Relaxed structures: I-42d AgGaSe2(101) on Pn-3m Cu2O(110)

2 cells of AgGaSe2(101) on 3 of Cu2O(110), with [010] along [1-10]; the film is strained by +1.9% and +0.2% in the plane and −1.0% along its normal. The learned potential PET-MAD placed the film on the substrate, for up to three pairs of terminations. DFT then relaxed up to 6 Å on each side of the interface, with the rest of the substrate held and the rest of the film rigid, and the same atoms of each slab alone.

The interface (20 Ag, 96 Cu, 20 Ga, 48 O and 40 Se atoms), relaxed in r2SCAN+rVV10:
224
Lattice="0 5.996 0 -12.7194 0 0 0 0 61.44" pbc="T T F"
Cu -10.902 3.002 6.594
Cu -6.662 3.002 6.594
Cu -2.422 3.002 6.594
O -12.67 3.002 7.247
O -8.43 3.002 7.247
O -4.191 3.002 7.247
O -10.474 0.005 7.277
O -6.235 0.005 7.277
O -1.995 0.005 7.277
Cu -9.356 1.411 7.405
Cu -5.117 1.411 7.405
Cu -0.877 1.411 7.405
Cu -9.355 4.595 7.409
Cu -5.115 4.595 7.409
Cu -0.875 4.595 7.409
Cu -11.576 0.005 8.723
Cu -7.337 0.005 8.723
Cu -3.097 0.005 8.723
Cu -11.796 2.997 8.91
Cu -7.556 2.997 8.91
Cu -3.316 2.997 8.91
O -12.669 0.005 10.223
O -8.429 0.005 10.223
O -4.189 0.005 10.223
Cu -9.479 1.518 10.266
Cu -5.24 1.518 10.266
Cu -1 1.518 10.266
O -10.566 3.004 10.29
O -6.327 3.004 10.29
O -2.087 3.004 10.29
Cu -9.476 4.486 10.261
Cu -5.236 4.486 10.261
Cu -0.996 4.486 10.261
Cu -11.659 0 11.745
Cu -7.42 0 11.745
Cu -3.18 0 11.745
Cu -11.659 2.998 11.745
Cu -7.42 2.998 11.745
Cu -3.18 2.998 11.745
O -10.6 0 13.244
O -6.36 0 13.244
O -2.12 0 13.244
Cu -9.54 1.499 13.244
Cu -5.3 1.499 13.244
Cu -1.06 1.499 13.244
O -8.48 2.998 13.244
O -4.24 2.998 13.244
O 0 2.998 13.244
Cu -9.54 4.497 13.244
Cu -5.3 4.497 13.244
Cu -1.06 4.497 13.244
Cu -11.659 0 14.743
Cu -7.42 0 14.743
Cu -3.18 0 14.743
Cu -11.659 2.998 14.743
Cu -7.42 2.998 14.743
Cu -3.18 2.998 14.743
O -8.48 0 16.242
O -4.24 0 16.242
O 0 0 16.242
Cu -9.54 1.499 16.242
Cu -5.3 1.499 16.242
Cu -1.06 1.499 16.242
O -10.6 2.998 16.242
O -6.36 2.998 16.242
O -2.12 2.998 16.242
Cu -9.54 4.497 16.242
Cu -5.3 4.497 16.242
Cu -1.06 4.497 16.242
Cu -11.659 0 17.741
Cu -7.42 0 17.741
Cu -3.18 0 17.741
Cu -11.659 2.998 17.741
Cu -7.42 2.998 17.741
Cu -3.18 2.998 17.741
O -10.6 0 19.24
O -6.36 0 19.24
O -2.12 0 19.24
Cu -9.54 1.499 19.24
Cu -5.3 1.499 19.24
Cu -1.06 1.499 19.24
O -8.48 2.998 19.24
O -4.24 2.998 19.24
O 0 2.998 19.24
Cu -9.54 4.497 19.24
Cu -5.3 4.497 19.24
Cu -1.06 4.497 19.24
Cu -11.659 0 20.739
Cu -7.42 0 20.739
Cu -3.18 0 20.739
Cu -11.659 2.998 20.739
Cu -7.42 2.998 20.739
Cu -3.18 2.998 20.739
O -8.48 0 22.238
O -4.24 0 22.238
O 0 0 22.238
Cu -9.54 1.499 22.238
Cu -5.3 1.499 22.238
Cu -1.06 1.499 22.238
O -10.6 2.998 22.238
O -6.36 2.998 22.238
O -2.12 2.998 22.238
Cu -9.54 4.497 22.238
Cu -5.3 4.497 22.238
Cu -1.06 4.497 22.238
Cu -11.659 0 23.737
Cu -7.42 0 23.737
Cu -3.18 0 23.737
Cu -11.659 2.998 23.737
Cu -7.42 2.998 23.737
Cu -3.18 2.998 23.737
O -2.146 0.01 25.244
O -10.604 0.066 25.223
Cu -5.299 1.423 25.21
Cu -1.082 1.511 25.241
Cu -9.564 1.573 25.203
O -4.259 2.937 25.21
O -0.014 3.008 25.217
O -8.501 3.064 25.212
Cu -5.322 4.435 25.218
Cu -1.076 4.51 25.205
Cu -9.539 4.572 25.231
O -6.379 5.933 25.251
Cu -7.309 2.934 26.598
Cu -11.666 0.005 26.714
Cu -7.503 0.095 26.702
Cu -3.172 3.008 26.69
Cu -11.682 3.064 26.729
Cu -3.165 5.916 26.783
Cu -1.1 1.575 27.946
O -6.167 2.794 28.033
Cu -1.128 4.533 28.107
Cu -9.618 4.753 28.096
O -0.023 0.02 28.183
O -8.521 0.247 28.197
Cu -5.181 1.271 28.181
Cu -9.568 1.729 28.155
O -2.202 3.07 28.215
O -10.636 3.208 28.219
Cu -5.135 4.291 28.24
O -4.123 5.792 28.375
Cu -7.436 3.397 29.24
Cu -2.775 0.368 29.523
Ag -12.092 2.687 29.834
Cu -12.186 5.439 29.894
Ag -6.866 0.139 30.021
Ag -3.591 3.309 30.301
Ag -9.99 0.818 30.58
Se -8.664 4.335 30.828
Se -1.493 1.638 30.881
Se -5.66 1.707 31.773
Se -11.92 4.84 32.109
Ga -7.532 3.124 32.527
Ga -1.18 0.132 32.679
Se -3.181 4.744 32.76
Se -9.446 1.648 33.045
Ga -5.008 0.135 33.571
Ga -11.357 2.969 33.692
Se -6.774 4.6 34.267
Se -0.565 1.688 34.417
Ag -2.717 3.23 34.832
Ag -8.869 5.986 34.973
Se -4.423 1.331 35.619
Se -10.783 4.329 35.619
Ag -6.38 2.971 36.282
Ag -0.021 5.969 36.282
Se -8.441 1.513 37.07
Se -2.081 4.511 37.07
Ga -3.934 0.003 37.578
Ga -10.294 3.001 37.578
Se -12.248 1.708 38.216
Se -5.888 4.706 38.216
Ga -7.84 0.003 38.859
Ga -1.481 3.001 38.859
Se -3.333 1.514 39.367
Se -9.693 4.512 39.367
Ag -5.39 2.975 40.15
Ag -11.75 5.973 40.15
Se -7.344 1.331 40.817
Se -0.984 4.329 40.817
Ag -9.302 2.971 41.48
Ag -2.942 5.969 41.48
Se -11.362 1.513 42.268
Se -5.002 4.511 42.268
Ga -6.855 0.003 42.776
Ga -0.495 3.001 42.776
Se -2.45 1.708 43.414
Se -8.809 4.706 43.414
Ga -10.761 0.003 44.057
Ga -4.402 3.001 44.057
Se -6.254 1.514 44.565
Se -12.614 4.512 44.565
Ag -8.311 2.975 45.348
Ag -1.951 5.973 45.348
Se -10.265 1.331 46.014
Se -3.906 4.329 46.014
Ag -12.223 2.971 46.678
Ag -5.863 5.969 46.678
Se -1.563 1.513 47.465
Se -7.923 4.511 47.465
Ga -9.776 0.003 47.974
Ga -3.417 3.001 47.974
Se -5.371 1.708 48.612
Se -11.73 4.706 48.612
Ga -0.963 0.003 49.255
Ga -7.323 3.001 49.255
Se -9.175 1.514 49.763
Se -2.816 4.512 49.763
Ag -11.228 2.975 50.577
Ag -4.868 5.973 50.577
Se -0.453 1.307 51.21
Se -6.813 4.305 51.21
Ag -8.577 0.131 51.947
Ag -2.218 3.129 51.947
Se -4.354 1.643 52.577
Se -10.714 4.641 52.577
Ga -12.693 0.013 53.217
Ga -6.334 3.011 53.217
Ga -10.298 2.65 53.775
Ga -3.939 5.647 53.775
Se -8.16 1.663 54.054
Se -1.801 4.661 54.054
Se -12.041 1.586 54.886
Se -5.681 4.584 54.886

The strained slab of I-42d AgGaSe2(101) alone (20 Ag, 20 Ga and 40 Se atoms), relaxed in r2SCAN+rVV10:
80
Lattice="0 5.996 0 -12.7194 0 0 0 0 38.4" pbc="T T F"
Se -1.672 0.975 6.838
Se -8.031 3.973 6.838
Ag -0.262 2.917 7.36
Ag -6.621 5.915 7.36
Ag -3.024 2.736 8.163
Ag -9.384 5.734 8.163
Se -5.47 1.7 8.621
Se -11.83 4.698 8.621
Ga -1.083 0.149 8.975
Ga -7.443 3.148 8.975
Se -9.357 1.797 9.71
Se -2.997 4.795 9.71
Ga -4.977 0.061 10.355
Ga -11.337 3.059 10.355
Se -0.448 1.562 10.861
Se -6.807 4.56 10.861
Ag -8.853 0.048 11.612
Ag -2.493 3.046 11.612
Se -4.418 1.373 12.304
Se -10.778 4.371 12.304
Ag -0.016 0.015 12.968
Ag -6.376 3.013 12.968
Se -8.436 1.556 13.755
Se -2.076 4.554 13.755
Ga -3.929 0.045 14.264
Ga -10.289 3.043 14.264
Se -12.243 1.751 14.901
Se -5.883 4.749 14.901
Ga -7.835 0.045 15.545
Ga -1.476 3.043 15.545
Se -3.328 1.556 16.053
Se -9.688 4.554 16.053
Ag -11.745 0.019 16.836
Ag -5.385 3.017 16.836
Se -7.339 1.373 17.502
Se -0.98 4.371 17.502
Ag -2.937 0.015 18.166
Ag -9.297 3.013 18.166
Se -11.357 1.556 18.953
Se -4.997 4.554 18.953
Ga -6.85 0.045 19.461
Ga -0.491 3.043 19.461
Se -2.445 1.751 20.099
Se -8.804 4.749 20.099
Ga -10.757 0.045 20.743
Ga -4.397 3.043 20.743
Se -6.249 1.556 21.251
Se -12.609 4.554 21.251
Ag -1.946 0.019 22.033
Ag -8.306 3.017 22.033
Se -10.26 1.373 22.7
Se -3.901 4.371 22.7
Ag -5.858 0.015 23.364
Ag -12.218 3.013 23.364
Se -1.558 1.556 24.151
Se -7.918 4.554 24.151
Ga -9.771 0.045 24.659
Ga -3.412 3.043 24.659
Se -5.366 1.751 25.297
Se -11.726 4.749 25.297
Ga -0.958 0.045 25.941
Ga -7.318 3.043 25.941
Se -9.17 1.556 26.449
Se -2.811 4.554 26.449
Ag -4.863 0.019 27.263
Ag -11.223 3.018 27.263
Se -0.448 1.35 27.896
Se -6.808 4.348 27.896
Ag -8.572 0.174 28.632
Ag -2.213 3.172 28.632
Se -4.349 1.685 29.262
Se -10.709 4.683 29.262
Ga -12.688 0.056 29.902
Ga -6.329 3.054 29.902
Ga -10.293 2.692 30.461
Ga -3.934 5.69 30.461
Se -8.155 1.706 30.74
Se -1.796 4.704 30.74
Se -12.036 1.628 31.571
Se -5.676 4.626 31.571

The interface (20 Ag, 96 Cu, 20 Ga, 48 O and 40 Se atoms), relaxed in r2SCAN+rVV10:
224
Lattice="0 5.996 0 -12.7194 0 0 0 0 64" pbc="T T F"
Cu -10.902 3.002 7.679
Cu -6.662 3.002 7.679
Cu -2.422 3.002 7.679
O -12.67 3.002 8.332
O -8.43 3.002 8.332
O -4.191 3.002 8.332
O -10.474 0.005 8.361
O -6.235 0.005 8.361
O -1.995 0.005 8.361
Cu -9.356 1.411 8.49
Cu -5.117 1.411 8.49
Cu -0.877 1.411 8.49
Cu -9.355 4.595 8.494
Cu -5.115 4.595 8.494
Cu -0.875 4.595 8.494
Cu -11.576 0.005 9.808
Cu -7.337 0.005 9.808
Cu -3.097 0.005 9.808
Cu -11.796 2.997 9.995
Cu -7.556 2.997 9.995
Cu -3.316 2.997 9.995
O -12.669 0.005 11.308
O -8.429 0.005 11.308
O -4.189 0.005 11.308
Cu -9.476 4.486 11.346
Cu -5.236 4.486 11.346
Cu -0.996 4.486 11.346
Cu -9.479 1.518 11.351
Cu -5.24 1.518 11.351
Cu -1 1.518 11.351
O -10.566 3.004 11.375
O -6.327 3.004 11.375
O -2.087 3.004 11.375
Cu -11.659 0 12.83
Cu -7.42 0 12.83
Cu -3.18 0 12.83
Cu -11.659 2.998 12.83
Cu -7.42 2.998 12.83
Cu -3.18 2.998 12.83
O -10.6 0 14.329
O -6.36 0 14.329
O -2.12 0 14.329
Cu -9.54 1.499 14.329
Cu -5.3 1.499 14.329
Cu -1.06 1.499 14.329
O -8.48 2.998 14.329
O -4.24 2.998 14.329
O 0 2.998 14.329
Cu -9.54 4.497 14.329
Cu -5.3 4.497 14.329
Cu -1.06 4.497 14.329
Cu -11.659 0 15.828
Cu -7.42 0 15.828
Cu -3.18 0 15.828
Cu -11.659 2.998 15.828
Cu -7.42 2.998 15.828
Cu -3.18 2.998 15.828
O -8.48 0 17.327
O -4.24 0 17.327
O 0 0 17.327
Cu -9.54 1.499 17.327
Cu -5.3 1.499 17.327
Cu -1.06 1.499 17.327
O -10.6 2.998 17.327
O -6.36 2.998 17.327
O -2.12 2.998 17.327
Cu -9.54 4.497 17.327
Cu -5.3 4.497 17.327
Cu -1.06 4.497 17.327
Cu -11.659 0 18.826
Cu -7.42 0 18.826
Cu -3.18 0 18.826
Cu -11.659 2.998 18.826
Cu -7.42 2.998 18.826
Cu -3.18 2.998 18.826
O -10.6 0 20.325
O -6.36 0 20.325
O -2.12 0 20.325
Cu -9.54 1.499 20.325
Cu -5.3 1.499 20.325
Cu -1.06 1.499 20.325
O -8.48 2.998 20.325
O -4.24 2.998 20.325
O 0 2.998 20.325
Cu -9.54 4.497 20.325
Cu -5.3 4.497 20.325
Cu -1.06 4.497 20.325
Cu -11.659 0 21.824
Cu -7.42 0 21.824
Cu -3.18 0 21.824
Cu -11.659 2.998 21.824
Cu -7.42 2.998 21.824
Cu -3.18 2.998 21.824
O -8.48 0 23.323
O -4.24 0 23.323
O 0 0 23.323
Cu -9.54 1.499 23.323
Cu -5.3 1.499 23.323
Cu -1.06 1.499 23.323
O -10.6 2.998 23.323
O -6.36 2.998 23.323
O -2.12 2.998 23.323
Cu -9.54 4.497 23.323
Cu -5.3 4.497 23.323
Cu -1.06 4.497 23.323
Cu -11.659 0 24.822
Cu -7.42 0 24.822
Cu -3.18 0 24.822
Cu -11.659 2.998 24.822
Cu -7.42 2.998 24.822
Cu -3.18 2.998 24.822
O -10.558 0.038 26.271
O -6.326 0.016 26.29
Cu -1.059 1.444 26.291
Cu -5.276 1.518 26.302
Cu -9.512 1.55 26.303
O -8.432 3.038 26.34
O -4.22 3.014 26.331
O -0.012 2.954 26.299
Cu -9.499 4.532 26.285
Cu -5.273 4.513 26.344
Cu -1.075 4.455 26.289
O -2.144 5.952 26.325
Cu -7.469 0.037 27.726
Cu -11.743 5.934 27.68
Cu -3.228 0.031 27.827
Cu -11.692 3.037 27.822
Cu -3.175 2.957 27.843
Cu -7.396 3.033 27.873
Cu -9.595 1.695 29.044
Cu -1.159 1.387 29.116
Cu -9.692 4.622 29.122
O -8.605 0.117 29.159
Cu -1.154 4.353 29.185
Cu -5.363 4.581 29.239
O -0.118 5.862 29.167
O -4.243 0.099 29.345
O -2.167 2.868 29.335
O -10.696 3.136 29.325
Cu -5.434 1.507 29.39
O -6.38 3.055 29.365
Cu -11.406 0.247 30.29
Cu -7.167 5.946 30.391
Cu -2.659 5.987 30.596
Se -3.861 4.13 31.621
Se -10.136 1.263 31.848
Ga -5.618 5.712 32.072
Se -7.794 4.288 32.318
Se -1.524 1.218 32.409
Ga -12.098 2.276 32.663
Ga -3.311 2.635 33.382
Ga -9.558 5.463 33.393
Se -5.171 1.188 33.941
Se -11.629 4.224 33.925
Ag -7.216 2.821 34.456
Ag -0.964 5.832 34.546
Se -8.989 0.894 35.277
Se -2.634 3.913 35.3
Ag -10.933 2.57 35.896
Ag -4.59 5.555 35.931
Se -0.296 1.106 36.733
Se -6.655 4.104 36.733
Ga -2.149 2.593 37.242
Ga -8.508 5.591 37.242
Se -4.103 1.301 37.879
Se -10.463 4.299 37.879
Ga -6.055 2.594 38.523
Ga -12.415 5.591 38.523
Se -7.908 1.107 39.031
Se -1.548 4.105 39.031
Ag -9.964 2.568 39.813
Ag -3.605 5.566 39.813
Se -11.918 0.923 40.48
Se -5.559 3.921 40.48
Ag -1.157 2.563 41.144
Ag -7.516 5.561 41.144
Se -3.217 1.106 41.931
Se -9.576 4.104 41.931
Ga -5.07 2.593 42.439
Ga -11.43 5.591 42.439
Se -7.024 1.301 43.077
Se -0.664 4.299 43.077
Ga -8.976 2.594 43.721
Ga -2.616 5.591 43.721
Se -10.829 1.107 44.229
Se -4.469 4.105 44.229
Ag -0.166 2.568 45.011
Ag -6.526 5.566 45.011
Se -2.12 0.923 45.678
Se -8.48 3.921 45.678
Ag -4.078 2.563 46.342
Ag -10.437 5.561 46.342
Se -6.138 1.106 47.129
Se -12.497 4.104 47.129
Ga -7.991 2.593 47.637
Ga -1.631 5.591 47.637
Se -9.945 1.301 48.275
Se -3.585 4.299 48.275
Ga -11.897 2.594 48.919
Ga -5.537 5.591 48.919
Se -1.03 1.107 49.427
Se -7.39 4.105 49.427
Ag -3.087 2.568 50.209
Ag -9.447 5.566 50.209
Se -5.041 0.923 50.876
Se -11.401 3.921 50.876
Ag -6.999 2.563 51.539
Ag -0.639 5.561 51.539
Se -9.033 1.101 52.324
Se -2.674 4.099 52.324
Ga -10.86 2.604 52.827
Ga -4.501 5.602 52.827
Se -0.125 1.331 53.442
Se -6.484 4.329 53.442
Ga -2.032 2.676 54.203
Ga -8.391 5.674 54.203
Se -4.02 1.243 54.565
Se -10.38 4.241 54.565
Ag -6.481 2.272 54.998
Ag -0.121 5.27 54.998
Ag -9.244 2.428 55.803
Ag -2.884 5.426 55.803
Se -7.808 0.509 56.348
Se -1.448 3.507 56.348

The strained slab of I-42d AgGaSe2(101) alone (20 Ag, 20 Ga and 40 Se atoms), relaxed in r2SCAN+rVV10:
80
Lattice="0 5.996 0 -12.7194 0 0 0 0 38.4" pbc="T T F"
Se -10.181 1.179 6.831
Se -3.821 4.176 6.831
Se -1.337 1.262 7.659
Se -7.696 4.26 7.659
Ga -11.921 2.249 7.94
Ga -5.56 5.247 7.939
Ga -3.163 2.609 8.503
Ga -9.522 5.607 8.503
Se -5.143 1.238 9.144
Se -11.5 4.236 9.145
Ag -7.273 2.738 9.772
Ag -0.912 5.735 9.771
Se -9.034 0.907 10.505
Se -2.676 3.905 10.505
Ag -10.977 2.571 11.143
Ag -4.617 5.571 11.142
Se -0.312 1.117 11.954
Se -6.672 4.115 11.954
Ga -2.166 2.604 12.463
Ga -8.525 5.602 12.463
Se -4.12 1.312 13.1
Se -10.479 4.31 13.1
Ga -6.072 2.604 13.744
Ga -12.431 5.602 13.744
Se -7.924 1.118 14.252
Se -1.565 4.116 14.252
Ag -9.981 2.578 15.034
Ag -3.621 5.576 15.034
Se -11.935 0.934 15.701
Se -5.576 3.932 15.701
Ag -1.174 2.574 16.365
Ag -7.533 5.572 16.365
Se -3.234 1.117 17.152
Se -9.593 4.115 17.152
Ga -5.087 2.604 17.66
Ga -11.446 5.602 17.66
Se -7.041 1.312 18.298
Se -0.681 4.31 18.298
Ga -8.993 2.604 18.942
Ga -2.633 5.602 18.942
Se -10.846 1.118 19.45
Se -4.486 4.116 19.45
Ag -0.183 2.578 20.232
Ag -6.543 5.576 20.232
Se -2.137 0.934 20.899
Se -8.497 3.932 20.899
Ag -4.095 2.574 21.563
Ag -10.454 5.572 21.563
Se -6.155 1.117 22.35
Se -12.514 4.115 22.35
Ga -8.008 2.604 22.858
Ga -1.648 5.602 22.858
Se -9.962 1.312 23.496
Se -3.602 4.31 23.496
Ga -11.914 2.604 24.14
Ga -5.554 5.602 24.14
Se -1.047 1.118 24.648
Se -7.407 4.116 24.648
Ag -3.104 2.578 25.43
Ag -9.464 5.576 25.43
Se -5.058 0.934 26.097
Se -11.418 3.932 26.097
Ag -7.016 2.574 26.761
Ag -0.656 5.572 26.761
Se -9.05 1.112 27.545
Se -2.691 4.11 27.545
Ga -10.877 2.615 28.048
Ga -4.518 5.613 28.048
Se -0.142 1.342 28.663
Se -6.501 4.34 28.663
Ga -2.049 2.687 29.424
Ga -8.408 5.685 29.424
Se -4.037 1.254 29.786
Se -10.397 4.252 29.786
Ag -6.497 2.283 30.218
Ag -0.138 5.281 30.218
Ag -9.261 2.439 31.024
Ag -2.901 5.437 31.024
Se -7.825 0.52 31.569
Se -1.465 3.518 31.569
